Relaxed structures: Fm-3m NdTe(100) on I4/mcm Nb5Si3(100)

5 cells of NdTe(100) on 2 of Nb5Si3(100), with [031] along [010]; the film is strained by +0.8% and +0.1% in the plane and +0.1% along its normal. The learned potential PET-MAD placed the film on the substrate, for up to three pairs of terminations. DFT then relaxed up to 6 Å on each side of the interface, with the rest of the substrate held and the rest of the film rigid, and the same atoms of each slab alone.

The interface (60 Nb, 20 Nd, 36 Si and 20 Te atoms), relaxed in r2SCAN+rVV10:
136
Lattice="0 10.0308 0 -10.103 0 0 0 0 40.32" pbc="T T F"
Si -5.054 1.534 7.022
Si -0.003 1.534 7.022
Si -7.581 8.493 7.019
Si -2.529 8.493 7.019
Nb -5.051 4.095 7.627
Nb 0 4.095 7.627
Nb -7.582 5.937 7.623
Nb -2.531 5.937 7.623
Nb -7.577 0.841 8.05
Nb -2.526 0.841 8.05
Nb -10.1 9.186 8.054
Nb -5.048 9.186 8.054
Si -7.577 3.43 8.59
Si -2.526 3.43 8.59
Si -5.057 6.596 8.586
Si -0.005 6.596 8.586
Nb -10.099 2.236 9.56
Nb -5.047 2.236 9.56
Nb -7.58 7.793 9.56
Nb -2.528 7.793 9.56
Si -8.839 0 10.237
Si -6.314 -0.001 10.236
Si -3.788 0 10.237
Si -1.263 -0.001 10.236
Nb -8.841 5.017 10.298
Nb -6.316 5.015 10.3
Nb -3.789 5.017 10.298
Nb -1.264 5.015 10.3
Nb -5.053 7.817 11.047
Nb -0.001 7.817 11.047
Nb -7.574 2.214 11.051
Nb -2.522 2.214 11.051
Si -10.1 3.367 11.938
Si -5.049 3.367 11.938
Si -7.579 6.663 11.938
Si -2.528 6.663 11.938
Nb -5.051 0.765 12.463
Nb 0 0.765 12.463
Nb -7.577 9.265 12.463
Nb -2.526 9.265 12.463
Nb -7.577 4.25 13.085
Nb -2.526 4.25 13.085
Nb -5.051 5.781 13.085
Nb 0 5.781 13.085
Si -7.577 1.65 13.631
Si -2.526 1.65 13.631
Si -5.051 8.381 13.631
Si 0 8.381 13.631
Nb -5.051 2.819 14.516
Nb 0 2.819 14.516
Nb -7.577 7.212 14.516
Nb -2.526 7.212 14.516
Nb -8.84 0 15.282
Nb -6.314 0 15.282
Nb -3.789 0 15.282
Nb -1.263 0 15.282
Si -8.84 5.015 15.282
Si -6.314 5.015 15.282
Si -3.789 5.015 15.282
Si -1.263 5.015 15.282
Nb -7.573 2.821 16.044
Nb -2.528 2.817 16.044
Nb -0.002 7.209 16.035
Nb -5.051 7.211 16.065
Si -0.015 1.646 16.947
Si -5.051 1.658 16.95
Si -7.588 8.386 16.961
Si -2.52 8.379 16.957
Nb -10.091 4.263 17.471
Nb -5.056 4.273 17.505
Nb -7.559 5.788 17.477
Nb -2.525 5.77 17.486
Nb -7.625 0.771 18.102
Nb -5.053 9.294 18.135
Nb -2.51 0.731 18.175
Nb -0.026 9.279 18.158
Si -2.58 3.339 18.589
Si -7.536 3.392 18.593
Si -10.07 6.683 18.574
Si -5.013 6.685 18.669
Nb -0.011 2.157 19.544
Nb -5.038 2.256 19.544
Nb -7.568 7.813 19.586
Nb -2.549 7.826 19.558
Nb -1.247 4.985 20.103
Nb -8.84 5.025 20.22
Si -6.35 0.079 20.321
Nb -6.316 5.043 20.26
Nb -3.725 5.014 20.304
Si -3.832 0.035 20.423
Si -8.823 9.979 20.398
Si -1.263 9.987 20.484
Nb -2.457 2.236 20.944
Nb -7.667 2.279 20.892
Nb -0.048 7.713 20.952
Nb -5.179 7.866 21.039
Nd -5.251 2.578 22.915
Nd -2.957 8.914 23.027
Nd -9.514 0.684 23.127
Te -4.363 5.811 23.101
Nd -7.483 6.664 23.115
Nd -1.195 4.777 23.204
Te -8.298 3.6 23.412
Te -6.158 9.511 23.466
Te -2.28 1.883 23.706
Te -0.215 7.717 23.718
Te -5.26 2.657 26.506
Nd -4.265 5.67 26.482
Te -9.282 0.653 26.567
Nd -8.29 3.66 26.574
Te -1.227 4.677 26.559
Te -7.263 6.653 26.555
Te -3.211 8.66 26.55
Nd -6.242 9.653 26.582
Nd -2.224 1.647 26.706
Nd -0.163 7.668 26.714
Te -2.229 1.656 29.7
Te -8.291 3.663 29.7
Te -4.25 5.669 29.7
Te -0.208 7.675 29.7
Te -6.27 9.681 29.7
Nd -9.299 0.653 29.878
Nd -5.258 2.659 29.878
Nd -1.217 4.665 29.878
Nd -7.279 6.671 29.878
Nd -3.237 8.677 29.878
Nd -2.224 1.663 32.79
Nd -8.285 3.669 32.79
Nd -4.244 5.675 32.79
Nd -0.203 7.681 32.79
Nd -6.265 9.687 32.79
Te -9.296 0.659 33.234
Te -5.255 2.665 33.234
Te -1.214 4.671 33.234
Te -7.276 6.677 33.234
Te -3.234 8.683 33.234

The strained slab of Fm-3m NdTe(100) alone (20 Nd and 20 Te atoms), relaxed in r2SCAN+rVV10:
40
Lattice="0 10.0308 0 -10.103 0 0 0 0 24" pbc="T T F"
Te -2.232 1.7 6.992
Te -8.294 3.706 6.992
Te -4.252 5.713 6.992
Te -0.211 7.719 6.992
Te -6.273 9.725 6.992
Nd -9.304 0.697 7.515
Nd -5.263 2.704 7.515
Nd -1.221 4.71 7.515
Nd -7.283 6.716 7.515
Nd -3.242 8.722 7.515
Nd -2.233 1.697 10.228
Nd -8.295 3.704 10.228
Nd -4.253 5.71 10.228
Nd -0.212 7.716 10.228
Nd -6.274 9.722 10.228
Te -9.305 0.694 10.563
Te -5.264 2.7 10.563
Te -1.223 4.707 10.563
Te -7.284 6.713 10.563
Te -3.243 8.719 10.563
Te -2.236 1.699 13.54
Te -8.297 3.705 13.54
Te -4.256 5.711 13.54
Te -0.215 7.717 13.54
Te -6.277 9.723 13.54
Nd -9.306 0.695 13.718
Nd -5.265 2.701 13.718
Nd -1.224 4.707 13.718
Nd -7.285 6.713 13.718
Nd -3.244 8.72 13.718
Nd -2.23 1.705 16.629
Nd -8.292 3.711 16.629
Nd -4.251 5.717 16.629
Nd -0.21 7.723 16.629
Nd -6.271 9.73 16.629
Te -9.303 0.701 17.074
Te -5.262 2.707 17.074
Te -1.22 4.713 17.074
Te -7.282 6.719 17.074
Te -3.241 8.726 17.074

The interface (60 Nb, 20 Nd, 36 Si and 20 Te atoms), relaxed in r2SCAN+rVV10:
136
Lattice="0 10.0308 0 -10.103 0 0 0 0 40.32" pbc="T T F"
Nb -7.581 0.714 6.825
Nb -2.53 0.714 6.825
Nb -5.052 9.311 6.821
Nb 0 9.311 6.821
Si -7.581 3.23 7.265
Si -2.53 3.23 7.265
Si -5.058 6.802 7.266
Si -0.007 6.802 7.266
Nb -10.101 2.168 8.036
Nb -5.049 2.168 8.036
Nb -7.58 7.868 8.033
Nb -2.528 7.868 8.033
Nb -8.84 5.018 8.804
Nb -6.314 5.014 8.808
Nb -3.789 5.018 8.804
Nb -1.262 5.014 8.808
Si -8.84 0.001 8.915
Si -6.314 0 8.914
Si -3.788 0.001 8.915
Si -1.262 0 8.914
Nb -7.574 2.169 9.692
Nb -2.523 2.169 9.692
Nb -5.052 7.864 9.692
Nb 0 7.864 9.692
Si -10.1 3.369 10.473
Si -5.048 3.369 10.473
Si -7.578 6.664 10.471
Si -2.526 6.664 10.471
Nb -10.102 0.781 11.068
Nb -5.05 0.781 11.068
Nb -7.575 9.252 11.067
Nb -2.523 9.252 11.067
Nb -7.577 4.253 11.659
Nb -2.525 4.253 11.659
Nb -5.051 5.782 11.661
Nb 0 5.782 11.661
Si -7.577 1.65 12.218
Si -2.526 1.65 12.218
Si -5.051 8.381 12.218
Si 0 8.381 12.218
Nb -5.051 2.819 13.103
Nb 0 2.819 13.103
Nb -7.577 7.212 13.103
Nb -2.526 7.212 13.103
Nb -8.84 0 13.868
Nb -6.314 0 13.868
Nb -3.789 0 13.868
Nb -1.263 0 13.868
Si -8.84 5.015 13.868
Si -6.314 5.015 13.868
Si -3.789 5.015 13.868
Si -1.263 5.015 13.868
Nb -7.577 2.819 14.634
Nb -2.526 2.819 14.634
Nb -5.051 7.212 14.634
Nb 0 7.212 14.634
Si -5.051 1.65 15.519
Si 0 1.65 15.519
Si -7.577 8.381 15.519
Si -2.526 8.381 15.519
Nb -5.051 4.245 16.079
Nb -10.1 4.264 16.082
Nb -7.58 5.766 16.082
Nb -2.526 5.786 16.079
Nb -7.588 0.772 16.7
Nb -2.526 0.795 16.69
Nb -5.051 9.235 16.69
Nb -10.093 9.258 16.7
Si -7.574 3.365 17.271
Si -2.541 3.413 17.253
Si -5.036 6.617 17.253
Si -0.003 6.665 17.271
Nb -5.074 2.135 18.052
Nb -10.078 2.162 18.063
Nb -7.603 7.868 18.063
Nb -2.504 7.895 18.052
Si -8.84 0 18.903
Si -3.789 0 18.88
Si -1.243 0.024 18.869
Nb -8.84 5.015 18.899
Nb -6.303 4.972 18.949
Nb -1.274 5.057 18.949
Si -6.334 10.006 18.869
Nb -3.788 5.015 19.037
Nb -2.54 2.196 19.614
Nb -5.037 7.834 19.614
Nb -7.559 2.177 19.754
Nb -0.018 7.853 19.754
Si -0.073 3.278 20.411
Si -7.503 6.751 20.411
Si -5.05 3.149 20.475
Si -2.526 6.88 20.474
Nb -5.101 0.649 21
Nb -2.477 9.38 21
Nb -10.068 0.815 21.059
Nb -7.613 9.214 21.059
Nd -8.841 5.015 22.444
Nd -2.8 2.999 22.693
Nd -4.78 7.025 22.689
Nd -0.634 8.832 23.55
Te -3.789 10.027 23.54
Nd -6.944 1.194 23.55
Te -10 2.014 23.715
Te -5.864 4.19 23.692
Te -1.715 5.836 23.691
Te -7.681 8.012 23.714
Nd -3.789 10.026 26.723
Te -6.807 1.019 26.826
Nd -9.853 1.98 26.803
Te -2.792 2.992 26.767
Nd -5.812 4.04 26.794
Te -8.84 5.011 26.798
Nd -1.765 5.981 26.794
Te -4.785 7.03 26.768
Nd -7.827 8.042 26.803
Te -0.77 9.003 26.826
Te -9.85 2.004 29.901
Te -5.809 4.011 29.901
Te -1.768 6.017 29.901
Te -7.83 8.023 29.901
Te -3.788 10.029 29.901
Nd -6.818 1 30.079
Nd -2.776 3.007 30.079
Nd -8.838 5.013 30.079
Nd -4.797 7.019 30.079
Nd -0.756 9.025 30.079
Nd -3.783 0.004 32.99
Nd -9.845 2.011 32.99
Nd -5.804 4.017 32.99
Nd -1.762 6.023 32.99
Nd -7.824 8.029 32.99
Te -6.814 1.006 33.435
Te -2.773 3.013 33.435
Te -8.835 5.019 33.435
Te -4.794 7.025 33.435
Te -0.752 9.031 33.435

The interface (60 Nb, 20 Nd, 36 Si and 20 Te atoms), relaxed in r2SCAN+rVV10:
136
Lattice="0 10.0308 0 -10.103 0 0 0 0 40.32" pbc="T T F"
Nb -10.098 2.696 7.005
Nb -5.046 2.696 7.005
Nb -7.572 7.335 7.004
Nb -2.52 7.335 7.004
Si -8.835 5.016 7.43
Si -6.308 5.016 7.431
Si -3.784 5.016 7.43
Si -1.257 5.016 7.431
Nb -6.314 0.007 7.654
Nb -1.262 0.007 7.654
Nb -8.843 10.026 7.655
Nb -3.792 10.026 7.655
Nb -7.57 2.828 8.342
Nb -2.519 2.828 8.342
Nb -10.096 7.205 8.343
Nb -5.045 7.205 8.343
Si -5.051 1.646 9.286
Si 0 1.646 9.286
Si -7.573 8.387 9.284
Si -2.521 8.387 9.284
Nb -10.098 4.263 9.729
Nb -5.046 4.263 9.729
Nb -7.574 5.771 9.727
Nb -2.522 5.771 9.727
Nb -7.578 0.768 10.42
Nb -2.527 0.768 10.42
Nb -5.053 9.267 10.42
Nb -0.001 9.267 10.42
Si -7.578 3.377 10.93
Si -2.527 3.377 10.93
Si -5.053 6.655 10.931
Si -0.002 6.655 10.931
Nb -5.051 2.197 11.828
Nb 0 2.197 11.828
Nb -7.577 7.834 11.828
Nb -2.526 7.834 11.828
Si -8.84 0 12.593
Si -6.314 0 12.593
Si -3.789 0 12.593
Si -1.263 0 12.593
Nb -8.84 5.015 12.593
Nb -6.314 5.015 12.593
Nb -3.789 5.015 12.593
Nb -1.263 5.015 12.593
Nb -7.577 2.197 13.359
Nb -2.526 2.197 13.359
Nb -5.051 7.834 13.359
Nb 0 7.834 13.359
Si -5.051 3.365 14.244
Si 0 3.365 14.244
Si -7.577 6.666 14.244
Si -2.526 6.666 14.244
Nb -5.051 0.765 14.79
Nb 0 0.765 14.79
Nb -7.577 9.265 14.79
Nb -2.526 9.265 14.79
Nb -7.577 4.25 15.412
Nb -2.526 4.25 15.412
Nb -5.051 5.781 15.412
Nb 0 5.781 15.412
Si -2.533 1.639 15.928
Si -10.096 8.391 15.928
Si -7.565 1.647 15.968
Si -5.064 8.384 15.969
Nb -10.093 2.818 16.829
Nb -5.062 2.786 16.837
Nb -7.566 7.247 16.838
Nb -2.535 7.213 16.83
Nb -6.315 0.001 17.643
Nb -3.794 0.013 17.6
Si -8.819 5.041 17.634
Si -6.314 5.017 17.64
Si -3.808 4.991 17.634
Si -1.262 5.014 17.593
Nb -8.836 10.018 17.598
Nb -1.264 10.03 17.587
Nb -2.521 2.793 18.288
Nb -0.005 7.237 18.289
Nb -7.587 2.819 18.392
Nb -5.04 7.213 18.394
Si -10.081 1.615 19.276
Si -2.553 8.414 19.279
Si -5.014 1.513 19.426
Si -7.616 8.524 19.428
Nb -2.473 5.807 19.748
Nb -5.109 4.088 19.803
Nb -0.042 4.22 19.751
Nb -7.517 5.95 19.804
Nb -2.454 0.81 20.339
Nb -0.078 9.216 20.335
Nb -7.593 0.992 20.433
Nb -5.042 9.049 20.437
Si -2.573 3.389 20.828
Si -10.059 6.638 20.832
Si -7.758 3.656 20.909
Si -4.859 6.383 20.912
Nd -4.44 1.391 22.696
Nd -8.197 8.666 22.698
Nd -0.211 2.98 22.777
Nd -2.331 7.087 22.765
Te -1.263 0.013 23.082
Nd -6.315 5.034 23.127
Te -7.456 1.743 23.493
Te -5.185 8.321 23.496
Te -3.218 4.157 23.711
Te -9.416 5.904 23.713
Nd -1.266 0.013 26.55
Te -4.281 1.03 26.556
Nd -7.318 1.999 26.609
Te -0.244 3.005 26.576
Te -6.317 5.03 26.59
Te -2.287 7.054 26.578
Nd -5.317 8.061 26.609
Te -8.354 9.03 26.557
Nd -3.276 4.026 26.718
Nd -9.358 6.033 26.72
Te -1.266 0.019 29.732
Te -7.327 2.025 29.732
Te -3.286 4.031 29.732
Te -9.348 6.037 29.732
Te -5.307 8.044 29.732
Nd -4.295 1.021 29.91
Nd -0.254 3.027 29.91
Nd -6.315 5.034 29.91
Nd -2.274 7.04 29.91
Nd -8.336 9.046 29.91
Nd -1.26 0.025 32.821
Nd -7.322 2.031 32.821
Nd -3.281 4.037 32.821
Nd -9.342 6.044 32.821
Nd -5.301 8.05 32.821
Te -4.292 1.027 33.266
Te -0.25 3.033 33.266
Te -6.312 5.04 33.266
Te -2.271 7.046 33.266
Te -8.333 9.052 33.266
